Relaxed crystal structures

HfGe (Pnma), no spin, relaxed in r2SCAN:
{"group": "Pnma", "cell": {"a": 6.961, "b": 3.914, "c": 5.33}, "sites": [["Hf", "4c", 0.1775, 0.25, 0.1345], ["Ge", "4c", 0.0485, 0.25, 0.6566]]}
